Relaxed surfaces of HfScN2 (R-3m)

Miller indices refer to the conventional cell with roughly a = 3.2 Å, c = 15.6 Å. A slab's termination, or an adsorbate's site, needn't be the most stable one. Unless it was free, the lattice is the bulk crystal's, which may come from another functional.

A (10-14) slab (7 Hf, 14 N and 7 Sc atoms), relaxed in r2SCAN:
28
Lattice="3.1881 0 0 0 6.3798 0 0 0 28.5594" pbc="T T F"
N 0 3.244 7.499
N 0 6.346 7.518
Sc 1.594 1.608 7.588
Hf 1.594 4.781 7.626
N 1.594 1.593 9.75
N 1.594 4.802 9.716
Hf 0 0.033 9.795
Sc 0 3.169 9.802
N 0 0.01 12.039
Hf 1.594 1.587 12.004
Sc 1.594 4.792 12.011
N 0 3.177 12.06
N 1.594 1.617 14.266
Hf 0 3.186 14.28
N 1.594 4.756 14.293
Sc 0 6.376 14.28
Sc 1.594 1.58 16.548
N 0 3.196 16.499
N 0 6.363 16.521
Hf 1.594 4.785 16.555
N 1.594 1.571 18.844
Sc 0 3.203 18.758
N 1.594 4.78 18.81
Hf 0 6.34 18.765
Hf 1.594 1.592 20.933
N 0 0.026 21.041
Sc 1.594 4.764 20.972
N 0 3.129 21.06
